Relaxed structures: Pm-3m NbRh3(110) on R-3m Sb(0001)

4 cells of NbRh3(110) on 5 of Sb(0001), with [001] along [10-10]; the film is strained by −0.9% and −2.9% in the plane and +1.7% along its normal. The learned potential PET-MAD placed the film on the substrate, for up to three pairs of terminations. DFT then relaxed up to 6 Å on each side of the interface, with the rest of the substrate held and the rest of the film rigid, and the same atoms of each slab alone.

The interface (20 Nb, 60 Rh and 40 Sb atoms), relaxed in r2SCAN+rVV10:
120
Lattice="0 7.4992 0 -10.8241 -3.7496 0 0 0 40.96" pbc="T T F"
Sb -8.659 0.005 6.566
Sb -4.329 0.005 6.566
Sb 0.001 0.005 6.566
Sb -6.494 3.755 6.566
Sb -2.164 3.755 6.566
Sb -8.656 -2.495 8.068
Sb -10.821 1.255 8.068
Sb -6.492 1.255 8.068
Sb -2.162 1.255 8.068
Sb -4.327 5.004 8.068
Sb -10.819 -1.246 10.388
Sb -6.49 -1.246 10.388
Sb -8.654 2.503 10.388
Sb -4.325 2.503 10.388
Sb -2.16 6.253 10.388
Sb -8.659 0 11.877
Sb -4.33 0 11.877
Sb 0 0 11.877
Sb -6.495 3.75 11.877
Sb -2.165 3.75 11.877
Sb -8.659 -2.5 14.139
Sb -6.495 1.25 14.139
Sb -2.165 1.25 14.139
Sb -4.33 4.999 14.139
Sb 0 4.999 14.139
Sb -6.514 -1.251 15.643
Sb -2.164 6.246 15.634
Sb -8.65 2.494 15.689
Sb -4.343 2.457 15.687
Sb -0.006 2.494 15.688
Sb -4.337 0.096 17.674
Sb -4.332 4.615 17.985
Sb -7.015 0.438 18.84
Sb -1.657 0.447 18.832
Sb -7.106 4.204 18.835
Sb -1.54 4.197 18.863
Sb -4.449 -1.46 20.627
Sb -9.882 -1.418 20.57
Sb -9.863 2.322 20.567
Sb -4.464 2.324 20.596
Rh -7.234 -1.426 20.707
Rh -7.204 2.329 20.7
Rh -1.839 2.322 20.734
Rh -1.782 6.083 20.758
Rh -3.389 0.44 22.106
Rh -8.796 0.451 22.107
Rh -8.796 4.201 22.101
Rh -3.384 4.196 22.137
Nb -6.107 0.439 22.272
Nb -0.69 0.454 22.277
Nb -6.112 4.208 22.286
Nb -0.695 4.2 22.282
Rh -10.137 -1.425 23.539
Rh -7.446 -1.42 23.494
Rh -10.135 2.328 23.531
Rh -7.441 2.327 23.483
Rh -4.73 2.321 23.54
Rh -2.033 2.322 23.499
Rh -2.026 6.078 23.51
Rh -4.729 -1.425 23.565
Nb -8.809 0.453 24.937
Rh -6.105 0.457 24.907
Nb -3.396 0.452 24.943
Rh -0.683 0.452 24.91
Nb -8.809 4.198 24.936
Rh -6.103 4.196 24.91
Nb -3.393 4.199 24.944
Rh -0.686 4.2 24.91
Rh -10.162 -1.417 26.304
Rh -7.457 -1.429 26.307
Rh -4.756 -1.418 26.309
Rh -10.166 2.331 26.308
Rh -7.457 2.321 26.31
Rh -4.757 2.332 26.309
Rh -2.043 2.321 26.31
Rh -2.045 6.074 26.311
Rh -8.818 0.452 27.7
Nb -6.112 0.452 27.7
Rh -3.406 0.452 27.7
Nb -0.7 0.452 27.7
Rh -8.818 4.202 27.7
Nb -6.112 4.202 27.7
Rh -3.406 4.202 27.7
Nb -0.7 4.202 27.7
Rh -10.176 -1.423 29.06
Rh -7.466 -1.423 29.072
Rh -4.764 -1.423 29.06
Rh -10.176 2.327 29.06
Rh -7.466 2.326 29.072
Rh -4.764 2.327 29.06
Rh -2.054 2.326 29.072
Rh -2.054 6.076 29.072
Nb -8.818 0.452 30.472
Rh -6.108 0.452 30.451
Nb -3.406 0.452 30.472
Rh -0.696 0.452 30.451
Nb -8.818 4.202 30.472
Rh -6.108 4.201 30.451
Nb -3.406 4.202 30.472
Rh -0.696 4.201 30.451
Rh -10.143 -1.424 31.799
Rh -7.451 -1.424 31.828
Rh -4.731 -1.424 31.799
Rh -10.143 2.326 31.799
Rh -7.451 2.325 31.828
Rh -4.731 2.326 31.799
Rh -2.039 2.325 31.828
Rh -2.039 6.075 31.828
Rh -8.821 0.451 33.17
Nb -6.027 0.452 33.199
Rh -3.409 0.451 33.17
Nb -0.615 0.452 33.199
Rh -8.821 4.2 33.17
Nb -6.027 4.202 33.199
Rh -3.409 4.2 33.17
Nb -0.615 4.202 33.199
Rh -7.158 -1.42 34.429
Rh -7.158 2.33 34.429
Rh -1.746 2.33 34.429
Rh -1.746 6.08 34.429

The strained slab of Pm-3m NbRh3(110) alone (20 Nb and 60 Rh atoms), relaxed in r2SCAN+rVV10:
80
Lattice="0 7.4992 0 -10.8241 -3.7496 0 0 0 26.88" pbc="T T F"
Rh -7.197 -1.409 6.697
Rh -7.197 2.341 6.697
Rh -1.785 2.341 6.697
Rh -1.785 6.091 6.697
Nb -6.022 0.462 7.934
Nb -0.61 0.462 7.934
Nb -6.022 4.212 7.934
Nb -0.61 4.212 7.934
Rh -8.831 0.474 7.958
Rh -3.419 0.474 7.958
Rh -8.831 4.224 7.958
Rh -3.419 4.224 7.958
Rh -10.147 -1.405 9.323
Rh -7.465 -1.4 9.302
Rh -4.735 -1.405 9.323
Rh -10.147 2.345 9.323
Rh -7.465 2.349 9.302
Rh -4.735 2.345 9.323
Rh -2.053 2.349 9.302
Rh -2.053 6.099 9.302
Nb -8.818 0.47 10.664
Rh -6.106 0.469 10.671
Nb -3.406 0.47 10.664
Rh -0.694 0.469 10.671
Nb -8.818 4.22 10.664
Rh -6.106 4.219 10.671
Nb -3.406 4.22 10.664
Rh -0.694 4.219 10.671
Rh -10.191 -1.407 12.075
Rh -7.476 -1.405 12.072
Rh -4.778 -1.407 12.075
Rh -10.191 2.343 12.075
Rh -7.476 2.345 12.072
Rh -4.778 2.343 12.075
Rh -2.064 2.345 12.072
Rh -2.064 6.094 12.072
Rh -8.83 0.469 13.443
Nb -6.124 0.469 13.443
Rh -3.418 0.469 13.443
Nb -0.712 0.469 13.443
Rh -8.83 4.219 13.443
Nb -6.124 4.219 13.443
Rh -3.418 4.219 13.443
Nb -0.712 4.219 13.443
Rh -10.188 -1.406 14.804
Rh -7.477 -1.407 14.815
Rh -4.776 -1.406 14.804
Rh -10.188 2.344 14.804
Rh -7.477 2.343 14.815
Rh -4.776 2.344 14.804
Rh -2.065 2.343 14.815
Rh -2.065 6.093 14.815
Nb -8.829 0.469 16.215
Rh -6.12 0.469 16.194
Nb -3.417 0.469 16.215
Rh -0.708 0.469 16.194
Nb -8.829 4.219 16.215
Rh -6.12 4.218 16.194
Nb -3.417 4.219 16.215
Rh -0.708 4.218 16.194
Rh -10.155 -1.407 17.542
Rh -4.742 -1.407 17.542
Rh -10.155 2.343 17.542
Rh -4.742 2.343 17.542
Rh -7.463 -1.408 17.572
Rh -7.463 2.342 17.572
Rh -2.051 2.342 17.572
Rh -2.051 6.091 17.572
Rh -8.833 0.467 18.914
Nb -6.039 0.469 18.943
Rh -3.421 0.467 18.914
Nb -0.627 0.469 18.943
Rh -8.833 4.217 18.914
Nb -6.039 4.219 18.943
Rh -3.421 4.217 18.914
Nb -0.627 4.219 18.943
Rh -7.17 -1.403 20.172
Rh -7.17 2.347 20.172
Rh -1.757 2.347 20.172
Rh -1.757 6.096 20.172

The interface (20 Nb, 60 Rh and 40 Sb atoms), relaxed in r2SCAN+rVV10:
120
Lattice="0 7.4992 0 -10.8241 -3.7496 0 0 0 40.32" pbc="T T F"
Sb -8.659 0.005 6.718
Sb -4.329 0.005 6.718
Sb 0.001 0.005 6.718
Sb -6.494 3.755 6.718
Sb -2.164 3.755 6.718
Sb -8.656 -2.495 8.219
Sb -10.821 1.255 8.219
Sb -6.492 1.255 8.219
Sb -2.162 1.255 8.219
Sb -4.327 5.004 8.219
Sb -10.819 -1.246 10.539
Sb -6.49 -1.246 10.539
Sb -8.654 2.503 10.539
Sb -4.325 2.503 10.539
Sb -2.16 6.253 10.539
Sb -8.659 0 12.028
Sb -4.33 0 12.028
Sb 0 0 12.028
Sb -6.495 3.75 12.028
Sb -2.165 3.75 12.028
Sb -8.659 -2.5 14.29
Sb -6.495 1.25 14.29
Sb -2.165 1.25 14.29
Sb -4.33 4.999 14.29
Sb 0 4.999 14.29
Sb -4.316 2.485 15.798
Sb -0.018 2.493 15.8
Sb -2.167 6.217 15.805
Sb -6.512 -1.273 15.854
Sb -8.64 2.487 15.854
Sb -2.184 3.848 17.637
Sb -6.19 3.673 18.034
Sb -9.026 -0.077 18.139
Sb -10.301 -3.568 18.938
Sb -4.789 0.168 18.937
Sb -4.045 4.985 19.541
Sb -0.376 5.04 19.545
Sb -2.138 1.678 19.837
Sb -7.617 -2.097 19.869
Sb -7.497 1.659 19.864
Rh -6.175 -0.251 21.215
Rh -8.93 3.493 21.222
Rh -8.943 -0.261 21.269
Rh -3.502 -0.248 21.252
Rh -0.78 -0.245 21.251
Rh -6.162 3.505 21.267
Rh -3.507 3.376 21.427
Rh -0.769 3.388 21.42
Nb -2.142 5.301 22.581
Rh -10.252 -2.191 22.727
Nb -7.55 -2.166 22.732
Rh -10.28 1.603 22.7
Nb -7.559 1.579 22.727
Rh -4.863 1.556 22.723
Rh -4.827 5.35 22.703
Nb -2.14 1.545 22.78
Rh -8.913 -0.29 24.038
Rh -6.215 -0.306 24.047
Rh -8.893 3.448 24.045
Rh -6.197 3.453 24.041
Rh -3.504 -0.314 24.073
Rh -3.494 3.461 24.107
Rh -0.793 3.458 24.107
Rh -0.783 7.18 24.073
Nb -10.271 -2.183 25.395
Rh -7.557 -2.175 25.434
Nb -10.259 1.579 25.414
Rh -7.555 1.575 25.432
Nb -4.843 1.566 25.397
Nb -4.849 5.326 25.414
Rh -2.142 5.328 25.431
Rh -2.144 1.562 25.46
Rh -8.909 -0.303 26.818
Rh -6.203 -0.303 26.818
Rh -3.497 -0.303 26.818
Rh -8.909 3.447 26.818
Rh -6.203 3.447 26.818
Rh -3.497 3.447 26.818
Rh -0.791 3.447 26.818
Rh -0.791 7.197 26.818
Rh -10.262 -2.177 28.206
Nb -7.556 -2.177 28.206
Rh -10.262 1.572 28.206
Nb -7.556 1.572 28.206
Rh -4.85 1.572 28.206
Nb -2.144 1.572 28.206
Rh -4.85 5.322 28.206
Nb -2.144 5.322 28.206
Rh -8.909 -0.304 29.59
Rh -6.204 -0.303 29.589
Rh -3.497 -0.304 29.59
Rh -8.909 3.446 29.59
Rh -6.204 3.447 29.589
Rh -3.497 3.446 29.59
Rh -0.792 3.447 29.589
Rh -0.792 7.196 29.589
Nb -10.263 -2.177 30.971
Rh -7.556 -2.178 30.997
Nb -10.263 1.572 30.971
Rh -7.556 1.572 30.997
Nb -4.851 1.572 30.971
Rh -2.144 1.572 30.997
Nb -4.851 5.322 30.971
Rh -2.144 5.321 30.997
Rh -8.896 -0.304 32.413
Rh -6.217 -0.305 32.41
Rh -3.484 -0.304 32.413
Rh -8.896 3.446 32.413
Rh -6.217 3.444 32.41
Rh -3.484 3.446 32.413
Rh -0.805 3.445 32.41
Rh -0.805 7.194 32.41
Rh -10.264 -2.179 33.645
Nb -7.554 -2.178 33.568
Rh -10.264 1.57 33.645
Nb -7.554 1.571 33.568
Rh -4.852 1.57 33.645
Nb -2.142 1.571 33.568
Rh -4.852 5.32 33.645
Nb -2.142 5.321 33.568

The strained slab of Pm-3m NbRh3(110) alone (20 Nb and 60 Rh atoms), relaxed in r2SCAN+rVV10:
80
Lattice="0 7.4992 0 -10.8241 -3.7496 0 0 0 25.6" pbc="T T F"
Rh -8.898 -0.336 6.682
Rh -6.229 -0.332 6.681
Rh -3.486 -0.336 6.682
Rh -8.898 3.414 6.682
Rh -6.229 3.417 6.681
Rh -3.486 3.413 6.682
Rh -0.817 3.417 6.681
Rh -0.817 7.167 6.681
Nb -7.564 -2.209 7.888
Nb -7.564 1.541 7.887
Nb -2.152 1.54 7.888
Nb -2.152 5.29 7.887
Rh -10.27 -2.209 8.01
Rh -10.27 1.541 8.01
Rh -4.858 1.541 8.01
Rh -4.858 5.29 8.01
Rh -8.917 -0.33 9.359
Rh -6.209 -0.338 9.359
Rh -3.505 -0.33 9.359
Rh -8.917 3.419 9.359
Rh -6.209 3.412 9.359
Rh -3.505 3.419 9.359
Rh -0.797 3.412 9.359
Rh -0.797 7.161 9.359
Nb -10.27 -2.209 10.7
Rh -7.564 -2.209 10.712
Nb -10.27 1.541 10.701
Rh -7.564 1.541 10.713
Nb -4.858 1.541 10.701
Rh -2.151 1.541 10.712
Nb -4.858 5.29 10.701
Rh -2.151 5.29 10.713
Rh -8.917 -0.334 12.085
Rh -6.211 -0.334 12.085
Rh -3.505 -0.334 12.085
Rh -8.917 3.416 12.085
Rh -6.211 3.416 12.085
Rh -3.505 3.416 12.085
Rh -0.799 3.416 12.085
Rh -0.799 7.165 12.085
Rh -10.27 -2.209 13.473
Nb -7.564 -2.209 13.473
Rh -10.27 1.541 13.473
Nb -7.564 1.541 13.473
Rh -4.858 1.541 13.473
Nb -2.152 1.541 13.473
Rh -4.858 5.29 13.473
Nb -2.152 5.29 13.473
Rh -8.916 -0.335 14.857
Rh -6.212 -0.334 14.857
Rh -3.504 -0.335 14.857
Rh -8.916 3.414 14.857
Rh -6.212 3.415 14.857
Rh -3.504 3.414 14.857
Rh -0.8 3.415 14.857
Rh -0.8 7.165 14.857
Nb -10.27 -2.209 16.239
Nb -10.27 1.541 16.239
Nb -4.858 1.541 16.239
Nb -4.858 5.29 16.239
Rh -7.563 -2.209 16.265
Rh -7.563 1.54 16.265
Rh -2.151 1.54 16.265
Rh -2.151 5.29 16.265
Rh -8.903 -0.335 17.68
Rh -6.224 -0.336 17.678
Rh -3.491 -0.335 17.68
Rh -8.903 3.415 17.68
Rh -6.224 3.413 17.678
Rh -3.491 3.415 17.68
Rh -0.812 3.413 17.678
Rh -0.812 7.163 17.678
Nb -7.562 -2.21 18.835
Nb -7.562 1.54 18.835
Nb -2.15 1.54 18.835
Nb -2.15 5.289 18.835
Rh -10.271 -2.211 18.913
Rh -10.271 1.539 18.913
Rh -4.859 1.539 18.913
Rh -4.859 5.289 18.913

The interface (20 Nb, 60 Rh and 40 Sb atoms), relaxed in r2SCAN+rVV10:
120
Lattice="0 7.4992 0 -10.8241 -3.7496 0 0 0 40.32" pbc="T T F"
Sb -8.659 0.005 6.589
Sb -4.329 0.005 6.589
Sb 0.001 0.005 6.589
Sb -6.494 3.755 6.589
Sb -2.164 3.755 6.589
Sb -8.656 -2.495 8.09
Sb -10.821 1.255 8.09
Sb -6.492 1.255 8.09
Sb -2.162 1.255 8.09
Sb -4.327 5.004 8.09
Sb -10.819 -1.246 10.41
Sb -6.49 -1.246 10.41
Sb -8.654 2.503 10.41
Sb -4.325 2.503 10.41
Sb -2.16 6.253 10.41
Sb -8.659 0 11.9
Sb -4.33 0 11.9
Sb 0 0 11.9
Sb -6.495 3.75 11.9
Sb -2.165 3.75 11.9
Sb -8.659 -2.5 14.162
Sb -6.495 1.25 14.162
Sb -2.165 1.25 14.162
Sb -4.33 4.999 14.162
Sb 0 4.999 14.162
Sb -10.82 -1.249 15.655
Sb -8.668 2.484 15.651
Sb -4.348 2.469 15.686
Sb -6.458 -1.323 15.796
Sb -2.184 6.155 15.771
Sb -6.475 3.777 17.641
Sb -4.168 0.008 17.722
Sb -2.221 3.765 17.673
Sb -10.464 -3.376 18.613
Sb -4.38 4.925 19.147
Sb -8.763 1.127 19.766
Sb -2.153 1.151 19.79
Sb -8.053 -2.571 19.88
Sb -5.85 1.242 19.878
Sb -1.033 4.873 20.088
Rh -7.371 -0.619 21.334
Rh -7.436 2.982 21.424
Nb -10.211 3.164 21.447
Rh -2.063 3.023 21.548
Rh -2.079 6.757 21.534
Nb -10.177 -0.774 21.608
Nb -4.686 -0.806 21.626
Nb -4.686 3.117 21.622
Rh -8.775 -2.593 22.797
Rh -0.685 1.138 22.837
Rh -8.823 1.156 22.772
Rh -6.104 4.908 22.817
Rh -3.405 1.149 22.895
Rh -6.081 1.173 22.87
Rh -3.38 4.905 22.928
Rh -0.673 4.913 22.906
Rh -10.137 -0.727 24.211
Nb -7.446 -0.699 24.247
Rh -10.134 3.04 24.226
Rh -4.752 -0.714 24.269
Nb -7.447 3.021 24.279
Rh -4.745 3.034 24.279
Nb -2.03 3.028 24.297
Nb -2.029 6.789 24.313
Rh -8.788 -2.582 25.635
Rh -8.794 1.159 25.617
Rh -6.092 1.159 25.64
Rh -6.096 4.912 25.638
Rh -0.665 4.906 25.65
Rh -3.395 1.16 25.661
Rh -0.665 1.16 25.652
Rh -3.394 4.909 25.665
Nb -10.148 -0.714 27.029
Rh -7.442 -0.714 27.029
Nb -4.736 -0.714 27.029
Nb -10.148 3.035 27.029
Rh -7.442 3.035 27.029
Nb -4.736 3.035 27.029
Rh -2.03 3.035 27.029
Rh -2.03 6.785 27.029
Rh -8.795 -2.589 28.417
Rh -8.795 1.161 28.417
Rh -6.089 1.161 28.417
Rh -3.383 1.161 28.417
Rh -0.677 1.161 28.417
Rh -6.089 4.91 28.417
Rh -3.383 4.91 28.417
Rh -0.677 4.91 28.417
Rh -10.148 -0.714 29.769
Nb -7.443 -0.714 29.806
Rh -4.736 -0.714 29.769
Rh -10.148 3.036 29.769
Nb -7.443 3.036 29.806
Rh -4.736 3.036 29.769
Nb -2.031 3.036 29.806
Nb -2.031 6.785 29.806
Rh -8.797 -2.589 31.149
Rh -8.797 1.161 31.149
Rh -6.085 1.16 31.149
Rh -3.385 1.161 31.149
Rh -0.673 1.16 31.149
Rh -6.085 4.91 31.149
Rh -3.385 4.91 31.149
Rh -0.673 4.91 31.149
Rh -7.441 -0.715 32.484
Rh -7.441 3.034 32.484
Rh -2.029 3.034 32.484
Rh -2.029 6.784 32.484
Nb -10.148 -0.715 32.604
Nb -4.736 -0.715 32.604
Nb -10.148 3.034 32.604
Nb -4.736 3.034 32.604
Rh -8.806 -2.592 33.814
Rh -8.806 1.157 33.814
Rh -6.071 1.16 33.814
Rh -3.394 1.157 33.814
Rh -0.659 1.16 33.814
Rh -6.071 4.91 33.814
Rh -3.394 4.907 33.814
Rh -0.659 4.91 33.814

The strained slab of Pm-3m NbRh3(110) alone (20 Nb and 60 Rh atoms), relaxed in r2SCAN+rVV10:
80
Lattice="0 7.4992 0 -10.8241 -3.7496 0 0 0 25.6" pbc="T T F"
Rh -7.444 -0.676 6.665
Rh -2.033 -0.676 6.665
Rh -7.445 3.074 6.665
Rh -2.033 3.074 6.665
Nb -10.15 -0.676 6.783
Nb -4.738 -0.676 6.783
Nb -10.15 3.074 6.783
Nb -4.738 3.074 6.783
Rh -8.802 -2.552 7.887
Rh -8.802 1.197 7.887
Rh -6.087 1.2 7.887
Rh -3.39 1.197 7.887
Rh -0.674 1.2 7.886
Rh -6.087 4.95 7.887
Rh -3.39 4.947 7.887
Rh -0.675 4.95 7.886
Rh -10.151 -0.676 9.326
Rh -4.739 -0.676 9.326
Rh -10.151 3.074 9.326
Rh -4.739 3.074 9.326
Nb -7.444 -0.676 9.364
Nb -2.033 -0.676 9.364
Nb -7.444 3.074 9.364
Nb -2.032 3.074 9.364
Rh -8.805 -2.553 10.745
Rh -8.805 1.197 10.745
Rh -6.084 1.201 10.745
Rh -3.393 1.197 10.745
Rh -0.672 1.201 10.745
Rh -3.393 4.946 10.745
Rh -6.084 4.95 10.745
Rh -0.672 4.95 10.745
Nb -10.151 -0.676 12.128
Rh -7.445 -0.676 12.128
Nb -4.739 -0.676 12.128
Rh -2.033 -0.676 12.128
Nb -10.151 3.074 12.128
Rh -7.445 3.074 12.128
Nb -4.739 3.074 12.128
Rh -2.033 3.074 12.128
Rh -8.798 -2.551 13.516
Rh -8.798 1.199 13.516
Rh -6.092 1.199 13.516
Rh -3.385 1.199 13.516
Rh -0.679 1.199 13.516
Rh -6.092 4.948 13.516
Rh -3.385 4.948 13.516
Rh -0.679 4.948 13.516
Rh -10.151 -0.676 14.867
Nb -7.446 -0.676 14.905
Rh -4.739 -0.676 14.867
Nb -2.034 -0.676 14.905
Rh -10.151 3.074 14.867
Nb -7.446 3.074 14.905
Rh -4.739 3.074 14.867
Nb -2.034 3.074 14.905
Rh -8.799 -2.551 16.248
Rh -8.799 1.199 16.248
Rh -6.088 1.199 16.248
Rh -3.387 1.199 16.248
Rh -0.676 1.199 16.248
Rh -6.088 4.948 16.248
Rh -3.387 4.949 16.248
Rh -0.676 4.948 16.248
Rh -7.444 -0.677 17.582
Rh -2.032 -0.677 17.582
Rh -7.444 3.073 17.582
Rh -2.032 3.073 17.582
Nb -10.151 -0.677 17.703
Nb -4.739 -0.677 17.703
Nb -10.151 3.072 17.703
Nb -4.739 3.072 17.703
Rh -8.808 -2.554 18.913
Rh -8.808 1.196 18.913
Rh -6.073 1.198 18.912
Rh -3.396 1.196 18.913
Rh -0.661 1.198 18.912
Rh -6.073 4.948 18.912
Rh -3.396 4.945 18.913
Rh -0.661 4.948 18.912
